Relaxed structures: P-4m2 Ga2AsP(100) [zincblende (110)] on Pnnm RuP2(010)

4 cells of Ga2AsP(100) on 6 of RuP2(010), with [001] along [001]; the film is strained by +3.9% and −2.1% in the plane and −0.9% along its normal. The learned potential PET-MAD placed the film on the substrate, for up to three pairs of terminations. DFT then relaxed up to 6 Å on each side of the interface, with the rest of the substrate held and the rest of the film rigid, and the same atoms of each slab alone.

The interface (24 As, 48 Ga, 120 P and 48 Ru atoms), relaxed in r2SCAN+rVV10:
240
Lattice="5.7778 0 0 0 15.3139 0 0 0 60.48" pbc="T T F"
P 0 4.296 7.57
P 2.889 4.296 7.57
P 0 9.4 7.57
P 2.889 9.4 7.57
P 0 14.505 7.57
P 2.889 14.505 7.57
Ru 1.442 2.588 8.368
Ru 4.331 2.588 8.368
Ru 1.442 7.692 8.368
Ru 4.331 7.692 8.368
Ru 1.442 12.797 8.368
Ru 4.331 12.797 8.368
P 0 0.857 9.022
P 2.889 0.857 9.022
P 0 5.961 9.022
P 2.889 5.961 9.022
P 0 11.066 9.022
P 2.889 11.066 9.022
P 1.446 3.389 10.461
P 4.335 3.389 10.461
P 1.446 8.493 10.461
P 4.335 8.493 10.461
P 1.446 13.598 10.461
P 4.335 13.598 10.461
Ru 0.001 0.003 11.233
Ru 2.89 0.003 11.233
Ru 0.001 5.107 11.233
Ru 2.89 5.107 11.233
Ru 0.001 10.212 11.233
Ru 2.89 10.212 11.233
P 1.447 1.716 11.949
P 4.336 1.716 11.949
P 1.447 6.821 11.949
P 4.336 6.821 11.949
P 1.447 11.925 11.949
P 4.336 11.925 11.949
P 0 4.277 13.415
P 2.889 4.277 13.415
P 0 9.381 13.415
P 2.889 9.381 13.415
P 0 14.486 13.415
P 2.889 14.486 13.415
Ru 1.444 2.552 14.159
Ru 4.333 2.552 14.159
Ru 1.444 7.657 14.159
Ru 4.333 7.657 14.159
Ru 1.444 12.762 14.159
Ru 4.333 12.762 14.159
P 0 0.828 14.904
P 2.889 0.828 14.904
P 0 5.932 14.904
P 2.889 5.932 14.904
P 0 11.037 14.904
P 2.889 11.037 14.904
P 1.444 3.38 16.361
P 4.333 3.38 16.361
P 1.444 8.485 16.361
P 4.333 8.485 16.361
P 1.444 13.589 16.361
P 4.333 13.589 16.361
Ru 0 0 17.105
Ru 2.889 0 17.105
Ru 0 5.105 17.105
Ru 2.889 5.105 17.105
Ru 0 10.209 17.105
Ru 2.889 10.209 17.105
P 1.444 1.724 17.849
P 4.333 1.724 17.849
P 1.444 6.829 17.849
P 4.333 6.829 17.849
P 1.444 11.934 17.849
P 4.333 11.934 17.849
P 0 4.277 19.307
P 2.889 4.277 19.307
P 0 9.381 19.307
P 2.889 9.381 19.307
P 0 14.486 19.307
P 2.889 14.486 19.307
Ru 1.444 2.552 20.051
Ru 4.333 2.552 20.051
Ru 1.444 7.657 20.051
Ru 4.333 7.657 20.051
Ru 1.444 12.762 20.051
Ru 4.333 12.762 20.051
P 0 0.828 20.795
P 2.889 0.828 20.795
P 0 5.932 20.795
P 2.889 5.932 20.795
P 0 11.037 20.795
P 2.889 11.037 20.795
P 1.444 3.38 22.252
P 4.333 3.38 22.252
P 1.444 8.485 22.252
P 4.333 8.485 22.252
P 1.444 13.589 22.252
P 4.333 13.589 22.252
Ru 0 0 22.997
Ru 2.889 0 22.997
Ru 0 5.105 22.997
Ru 2.889 5.105 22.997
Ru 0 10.209 22.997
Ru 2.889 10.209 22.997
P 1.444 1.724 23.741
P 4.333 1.724 23.741
P 1.444 6.829 23.741
P 4.333 6.829 23.741
P 1.444 11.934 23.741
P 4.333 11.934 23.741
P 2.904 4.255 25.193
P 5.76 4.255 25.205
P 0.007 9.36 25.195
P 2.867 9.359 25.163
P 2.886 14.476 25.191
P 5.776 14.469 25.178
Ru 1.443 2.57 25.939
Ru 4.323 7.665 25.945
Ru 1.444 12.766 25.899
Ru 4.333 12.757 25.945
Ru 4.336 2.514 25.985
Ru 1.436 7.627 25.955
P 2.864 11.035 26.622
P 0.026 0.81 26.682
P 2.865 0.808 26.701
P 2.896 5.924 26.691
P 5.758 5.933 26.701
P 5.776 11.04 26.675
P 1.432 13.616 28.022
P 4.301 3.418 28.147
P 1.435 3.515 28.089
P 1.446 8.501 28.147
P 4.279 8.638 28.077
P 4.334 13.67 28.159
Ru 0.132 0.024 28.791
Ru 5.683 5.177 28.826
Ru 0.041 10.273 28.792
Ru 2.748 10.305 28.776
Ru 2.825 0.016 28.908
Ru 3 5.159 28.859
P 4.438 1.635 29.548
P 1.374 1.831 29.491
P 4.325 6.997 29.51
P 4.322 11.904 29.489
P 1.358 12.043 29.507
P 1.397 6.813 29.554
Ga 2.117 13.79 31.075
Ga 2.559 10.01 31.261
P 3.631 0.77 31.384
P 3.423 4.457 31.361
P 3.903 8.02 31.517
Ga 2.09 2.571 31.593
P 3.794 12.122 31.606
Ga 2.207 6.429 31.733
Ga 4.898 4.423 33.238
As 0.981 10.11 33.216
As 0.94 14.042 33.24
Ga 5.081 0.515 33.309
As 0.621 2.523 33.432
Ga 5.231 8.243 33.442
Ga 5.324 12.081 33.36
As 0.711 6.243 33.536
Ga 2.337 10.161 35.242
P 3.786 12.056 35.229
Ga 2.355 13.966 35.247
P 3.704 0.574 35.253
Ga 2.273 2.488 35.258
P 3.683 4.381 35.279
Ga 2.345 6.296 35.32
P 3.716 8.245 35.273
Ga 5.112 0.579 37.199
As 0.833 2.49 37.2
Ga 5.112 4.407 37.199
As 0.833 6.318 37.2
Ga 5.112 8.236 37.199
As 0.833 10.147 37.2
Ga 5.112 12.064 37.199
As 0.833 13.975 37.2
P 3.723 0.559 39.137
Ga 2.316 2.468 39.138
P 3.723 4.387 39.137
Ga 2.316 6.296 39.138
P 3.723 8.215 39.137
Ga 2.316 10.125 39.138
P 3.723 12.044 39.137
Ga 2.316 13.953 39.138
Ga 5.112 0.579 41.076
As 0.833 2.49 41.077
Ga 5.112 4.407 41.076
As 0.833 6.318 41.077
Ga 5.112 8.236 41.076
As 0.833 10.147 41.077
Ga 5.112 12.064 41.076
As 0.833 13.975 41.077
P 3.723 0.559 43.014
Ga 2.316 2.468 43.016
P 3.723 4.387 43.014
Ga 2.316 6.296 43.016
P 3.723 8.215 43.014
Ga 2.316 10.125 43.016
P 3.723 12.044 43.014
Ga 2.316 13.953 43.016
Ga 5.112 0.579 44.953
As 0.833 2.49 44.954
Ga 5.112 4.407 44.953
As 0.833 6.318 44.954
Ga 5.112 8.236 44.953
As 0.833 10.147 44.954
Ga 5.112 12.064 44.953
As 0.833 13.975 44.954
P 3.723 0.559 46.892
Ga 2.316 2.468 46.893
P 3.723 4.387 46.892
Ga 2.316 6.296 46.893
P 3.723 8.215 46.892
Ga 2.316 10.125 46.893
P 3.723 12.044 46.892
Ga 2.316 13.953 46.893
Ga 5.13 0.557 48.805
Ga 5.13 4.385 48.805
Ga 5.13 8.214 48.805
Ga 5.13 12.042 48.805
As 0.866 2.471 48.858
As 0.866 6.3 48.858
As 0.866 10.128 48.858
As 0.866 13.957 48.858
P 3.716 0.555 50.739
P 3.716 4.383 50.739
P 3.716 8.212 50.739
P 3.716 12.04 50.739
Ga 2.312 2.469 50.877
Ga 2.312 6.297 50.877
Ga 2.312 10.126 50.877
Ga 2.312 13.954 50.877
Ga 5.529 0.555 52.218
Ga 5.529 4.384 52.218
Ga 5.529 8.212 52.218
Ga 5.529 12.041 52.218
As 0.977 2.47 52.957
As 0.977 6.299 52.957
As 0.977 10.127 52.957
As 0.977 13.956 52.957

The strained slab of P-4m2 Ga2AsP(100) [zincblende (110)] alone (24 As, 48 Ga and 24 P atoms), relaxed in r2SCAN+rVV10:
96
Lattice="5.7778 0 0 0 15.3139 0 0 0 35.84" pbc="T T F"
P 3.822 0.605 7.071
P 3.82 4.433 7.07
P 3.821 8.261 7.069
P 3.82 12.09 7.07
Ga 2.649 2.517 7.621
Ga 2.65 6.347 7.62
Ga 2.65 10.175 7.621
Ga 2.651 14.005 7.621
Ga 5.064 0.606 9.095
As 0.779 2.519 9.133
Ga 5.064 4.434 9.095
As 0.779 6.347 9.132
Ga 5.064 8.262 9.094
As 0.779 10.175 9.132
Ga 5.064 12.09 9.094
As 0.779 14.004 9.132
P 3.698 0.603 11.076
Ga 2.285 2.517 11.085
P 3.698 4.431 11.077
Ga 2.285 6.345 11.085
P 3.698 8.26 11.076
Ga 2.285 10.174 11.085
P 3.699 12.088 11.076
Ga 2.285 14.002 11.085
Ga 5.074 0.604 13.012
As 0.794 2.515 13.013
Ga 5.074 4.433 13.012
As 0.794 6.344 13.013
Ga 5.074 8.261 13.012
As 0.794 10.172 13.013
Ga 5.074 12.09 13.012
As 0.794 14.001 13.013
P 3.684 0.584 14.951
Ga 2.277 2.494 14.952
P 3.684 4.413 14.951
Ga 2.277 6.322 14.952
P 3.684 8.241 14.951
Ga 2.277 10.15 14.952
P 3.684 12.07 14.951
Ga 2.277 13.979 14.952
Ga 5.074 0.604 16.89
As 0.794 2.515 16.891
Ga 5.074 4.433 16.89
As 0.794 6.344 16.891
Ga 5.074 8.261 16.89
As 0.794 10.172 16.891
Ga 5.074 12.09 16.89
As 0.794 14.001 16.891
P 3.684 0.584 18.828
Ga 2.277 2.494 18.83
P 3.684 4.413 18.828
Ga 2.277 6.322 18.83
P 3.684 8.241 18.828
Ga 2.277 10.15 18.83
P 3.684 12.07 18.828
Ga 2.277 13.979 18.83
Ga 5.074 0.604 20.767
As 0.794 2.515 20.768
Ga 5.074 4.433 20.767
As 0.794 6.344 20.768
Ga 5.074 8.261 20.767
As 0.794 10.172 20.768
Ga 5.074 12.09 20.767
As 0.794 14.001 20.768
P 3.684 0.584 22.705
Ga 2.277 2.494 22.707
P 3.684 4.413 22.705
Ga 2.277 6.322 22.707
P 3.684 8.241 22.705
Ga 2.277 10.15 22.707
P 3.684 12.07 22.705
Ga 2.277 13.979 22.707
Ga 5.091 0.582 24.619
Ga 5.091 4.411 24.619
Ga 5.091 8.239 24.619
Ga 5.091 12.068 24.619
As 0.827 2.497 24.671
As 0.827 6.325 24.671
As 0.827 10.154 24.671
As 0.827 13.982 24.671
P 3.678 0.58 26.553
P 3.678 4.409 26.553
P 3.678 8.237 26.553
P 3.678 12.066 26.553
Ga 2.273 2.494 26.691
Ga 2.273 6.323 26.691
Ga 2.273 10.151 26.691
Ga 2.273 13.98 26.691
Ga 5.491 0.581 28.032
Ga 5.491 4.409 28.032
Ga 5.491 8.238 28.032
Ga 5.491 12.066 28.032
As 0.939 2.496 28.771
As 0.939 6.324 28.771
As 0.939 10.153 28.771
As 0.939 13.981 28.771

The interface (24 As, 48 Ga, 120 P and 48 Ru atoms), relaxed in r2SCAN+rVV10:
240
Lattice="5.7778 0 0 0 15.3139 0 0 0 60.48" pbc="T T F"
P 0 4.296 7.58
P 2.889 4.296 7.58
P 0 9.4 7.58
P 2.889 9.4 7.58
P 0 14.505 7.58
P 2.889 14.505 7.58
Ru 1.442 2.588 8.378
Ru 4.331 2.588 8.378
Ru 1.442 7.692 8.378
Ru 4.331 7.692 8.378
Ru 1.442 12.797 8.378
Ru 4.331 12.797 8.378
P 0 0.857 9.032
P 2.889 0.857 9.032
P 0 5.961 9.032
P 2.889 5.961 9.032
P 0 11.066 9.032
P 2.889 11.066 9.032
P 1.446 3.389 10.47
P 4.335 3.389 10.47
P 1.446 8.493 10.47
P 4.335 8.493 10.47
P 1.446 13.598 10.47
P 4.335 13.598 10.47
Ru 0.001 0.003 11.243
Ru 2.89 0.003 11.243
Ru 0.001 5.107 11.243
Ru 2.89 5.107 11.243
Ru 0.001 10.212 11.243
Ru 2.89 10.212 11.243
P 1.447 1.716 11.959
P 4.336 1.716 11.959
P 1.447 6.821 11.959
P 4.336 6.821 11.959
P 1.447 11.925 11.959
P 4.336 11.925 11.959
P 0 4.277 13.425
P 2.889 4.277 13.425
P 0 9.381 13.425
P 2.889 9.381 13.425
P 0 14.486 13.425
P 2.889 14.486 13.425
Ru 1.444 2.552 14.169
Ru 4.333 2.552 14.169
Ru 1.444 7.657 14.169
Ru 4.333 7.657 14.169
Ru 1.444 12.762 14.169
Ru 4.333 12.762 14.169
P 0 0.828 14.914
P 2.889 0.828 14.914
P 0 5.932 14.914
P 2.889 5.932 14.914
P 0 11.037 14.914
P 2.889 11.037 14.914
P 1.444 3.38 16.371
P 4.333 3.38 16.371
P 1.444 8.485 16.371
P 4.333 8.485 16.371
P 1.444 13.589 16.371
P 4.333 13.589 16.371
Ru 0 0 17.115
Ru 2.889 0 17.115
Ru 0 5.105 17.115
Ru 2.889 5.105 17.115
Ru 0 10.209 17.115
Ru 2.889 10.209 17.115
P 1.444 1.724 17.859
P 4.333 1.724 17.859
P 1.444 6.829 17.859
P 4.333 6.829 17.859
P 1.444 11.934 17.859
P 4.333 11.934 17.859
P 0 4.277 19.316
P 2.889 4.277 19.316
P 0 9.381 19.316
P 2.889 9.381 19.316
P 0 14.486 19.316
P 2.889 14.486 19.316
Ru 1.444 2.552 20.061
Ru 4.333 2.552 20.061
Ru 1.444 7.657 20.061
Ru 4.333 7.657 20.061
Ru 1.444 12.762 20.061
Ru 4.333 12.762 20.061
P 0 0.828 20.805
P 2.889 0.828 20.805
P 0 5.932 20.805
P 2.889 5.932 20.805
P 0 11.037 20.805
P 2.889 11.037 20.805
P 1.444 3.38 22.262
P 4.333 3.38 22.262
P 1.444 8.485 22.262
P 4.333 8.485 22.262
P 1.444 13.589 22.262
P 4.333 13.589 22.262
Ru 0 0 23.006
Ru 2.889 0 23.006
Ru 0 5.105 23.006
Ru 2.889 5.105 23.006
Ru 0 10.209 23.006
Ru 2.889 10.209 23.006
P 1.444 1.724 23.751
P 4.333 1.724 23.751
P 1.444 6.829 23.751
P 4.333 6.829 23.751
P 1.444 11.934 23.751
P 4.333 11.934 23.751
P 2.903 4.262 25.191
P 5.776 4.264 25.199
P 0.017 9.361 25.223
P 2.867 9.359 25.196
P 2.908 14.476 25.201
P 5.773 14.454 25.194
Ru 4.344 2.544 25.918
Ru 1.451 2.553 25.931
Ru 1.463 12.776 25.944
Ru 1.444 7.619 25.975
Ru 4.327 7.668 25.958
Ru 4.337 12.735 25.975
P 0.016 0.817 26.663
P 2.917 0.842 26.682
P 2.898 5.915 26.699
P 5.765 5.93 26.701
P 0.014 11.037 26.722
P 2.863 11.023 26.684
P 4.384 3.377 28.072
P 1.453 3.452 28.102
P 4.295 8.626 28.127
P 1.52 13.691 28.097
P 1.44 8.45 28.211
P 4.323 13.63 28.192
Ru 0.035 0.026 28.75
Ru 3.005 0.147 28.836
Ru 2.982 5.096 28.82
Ru 5.701 5.156 28.796
Ru 0.077 10.278 28.837
Ru 2.718 10.269 28.831
P 1.418 1.77 29.492
P 4.316 6.902 29.48
P 4.513 1.819 29.608
P 1.408 6.721 29.64
P 4.305 11.843 29.551
P 1.417 12.092 29.584
As 3.481 4.066 31.35
Ga 2.356 9.708 31.34
As 3.361 15.277 31.479
As 3.884 7.777 31.623
Ga 2.106 2.069 31.726
Ga 2.01 13.291 31.673
Ga 2.184 6.062 31.85
As 3.805 11.677 31.818
Ga 5.013 0.05 33.327
Ga 5.003 3.985 33.319
P 0.984 9.674 33.399
P 0.568 2.031 33.461
P 0.708 5.831 33.608
Ga 5.33 7.824 33.551
Ga 5.35 11.539 33.626
P 0.726 13.525 33.587
As 3.64 0.143 35.365
Ga 2.064 2.02 35.356
As 3.631 3.902 35.361
Ga 2.188 5.821 35.447
As 3.685 7.763 35.377
Ga 2.199 9.662 35.425
As 3.668 11.577 35.405
Ga 2.198 13.537 35.434
Ga 5.133 0.113 37.335
P 0.763 2.022 37.334
Ga 5.133 3.941 37.335
P 0.763 5.85 37.334
Ga 5.133 7.769 37.335
P 0.763 9.679 37.334
Ga 5.133 11.598 37.335
P 0.763 13.507 37.334
As 3.651 0.091 39.274
Ga 2.152 2.002 39.273
As 3.651 3.919 39.274
Ga 2.152 5.83 39.273
As 3.651 7.748 39.274
Ga 2.152 9.659 39.273
As 3.651 11.576 39.274
Ga 2.152 13.487 39.273
Ga 5.133 0.113 41.213
P 0.763 2.022 41.211
Ga 5.133 3.941 41.213
P 0.763 5.85 41.211
Ga 5.133 7.769 41.213
P 0.763 9.679 41.211
Ga 5.133 11.598 41.213
P 0.763 13.507 41.211
As 3.651 0.091 43.151
Ga 2.152 2.002 43.15
As 3.651 3.919 43.151
Ga 2.152 5.83 43.15
As 3.651 7.748 43.151
Ga 2.152 9.659 43.15
As 3.651 11.576 43.151
Ga 2.152 13.487 43.15
Ga 5.133 0.113 45.09
P 0.763 2.022 45.089
Ga 5.133 3.941 45.09
P 0.763 5.85 45.089
Ga 5.133 7.769 45.09
P 0.763 9.679 45.089
Ga 5.133 11.598 45.09
P 0.763 13.507 45.089
As 3.651 0.091 47.029
Ga 2.152 2.002 47.028
As 3.651 3.919 47.029
Ga 2.152 5.83 47.028
As 3.651 7.748 47.029
Ga 2.152 9.659 47.028
As 3.651 11.576 47.029
Ga 2.152 13.487 47.028
Ga 5.141 0.098 48.957
P 0.778 2.011 48.964
Ga 5.141 3.926 48.957
P 0.778 5.84 48.964
Ga 5.141 7.755 48.957
P 0.778 9.668 48.964
Ga 5.141 11.583 48.957
P 0.778 13.497 48.964
As 3.635 0.098 50.909
Ga 2.142 2.013 50.947
As 3.635 3.926 50.909
Ga 2.142 5.841 50.947
As 3.635 7.755 50.909
Ga 2.142 9.67 50.947
As 3.635 11.583 50.909
Ga 2.142 13.498 50.947
Ga 5.506 0.097 52.42
Ga 5.506 3.926 52.42
Ga 5.506 7.754 52.42
Ga 5.506 11.583 52.42
P 0.9 2.012 52.97
P 0.9 5.84 52.97
P 0.9 9.669 52.97
P 0.9 13.497 52.97

The strained slab of P-4m2 Ga2AsP(100) [zincblende (110)] alone (24 As, 48 Ga and 24 P atoms), relaxed in r2SCAN+rVV10:
96
Lattice="5.7778 0 0 0 15.3139 0 0 0 35.84" pbc="T T F"
As 3.901 3.786 7.071
As 3.901 7.615 7.07
As 3.901 11.444 7.069
As 3.901 15.272 7.07
Ga 2.675 1.874 7.81
Ga 2.675 5.702 7.809
Ga 2.675 9.53 7.809
Ga 2.674 13.359 7.809
Ga 5.235 3.789 9.151
Ga 5.236 7.617 9.151
Ga 5.235 11.445 9.151
Ga 5.236 15.274 9.151
P 0.862 1.874 9.289
P 0.862 5.702 9.288
P 0.863 9.531 9.288
P 0.862 13.359 9.289
Ga 2.277 1.872 11.222
As 3.789 3.786 11.171
Ga 2.276 5.701 11.222
As 3.789 7.615 11.171
Ga 2.276 9.529 11.222
As 3.789 11.442 11.171
Ga 2.276 13.357 11.222
As 3.79 15.271 11.171
P 0.868 1.87 13.134
Ga 5.239 3.789 13.136
P 0.868 5.699 13.134
Ga 5.239 7.618 13.136
P 0.868 9.527 13.134
Ga 5.239 11.446 13.136
P 0.868 13.356 13.134
Ga 5.239 15.275 13.136
Ga 2.258 1.85 15.073
As 3.756 3.768 15.074
Ga 2.258 5.678 15.073
As 3.756 7.596 15.074
Ga 2.258 9.507 15.073
As 3.756 11.425 15.074
Ga 2.258 13.335 15.073
As 3.756 15.253 15.074
P 0.868 1.87 17.012
Ga 5.239 3.789 17.013
P 0.868 5.699 17.012
Ga 5.239 7.618 17.013
P 0.868 9.527 17.012
Ga 5.239 11.446 17.013
P 0.868 13.356 17.012
Ga 5.239 15.275 17.013
Ga 2.258 1.85 18.951
As 3.756 3.768 18.952
Ga 2.258 5.678 18.951
As 3.756 7.596 18.952
Ga 2.258 9.507 18.951
As 3.756 11.425 18.952
Ga 2.258 13.335 18.951
As 3.756 15.253 18.952
P 0.868 1.87 20.889
Ga 5.239 3.789 20.891
P 0.868 5.699 20.889
Ga 5.239 7.618 20.891
P 0.868 9.527 20.889
Ga 5.239 11.446 20.891
P 0.868 13.356 20.889
Ga 5.239 15.275 20.891
Ga 2.258 1.85 22.828
As 3.756 3.768 22.829
Ga 2.258 5.678 22.828
As 3.756 7.596 22.829
Ga 2.258 9.507 22.828
As 3.756 11.425 22.829
Ga 2.258 13.335 22.828
As 3.756 15.253 22.829
P 0.883 1.86 24.765
Ga 5.247 3.775 24.758
P 0.883 5.688 24.765
Ga 5.247 7.603 24.758
P 0.883 9.517 24.765
Ga 5.247 11.432 24.758
P 0.883 13.345 24.765
Ga 5.247 15.26 24.758
Ga 2.248 1.861 26.748
As 3.741 3.775 26.709
Ga 2.248 5.69 26.748
As 3.741 7.603 26.709
Ga 2.248 9.518 26.748
As 3.741 11.432 26.709
Ga 2.248 13.347 26.748
As 3.741 15.26 26.709
Ga 5.612 3.774 28.22
Ga 5.612 7.603 28.22
Ga 5.612 11.431 28.22
Ga 5.612 15.26 28.22
P 1.006 1.86 28.771
P 1.006 5.689 28.771
P 1.006 9.517 28.771
P 1.006 13.346 28.771
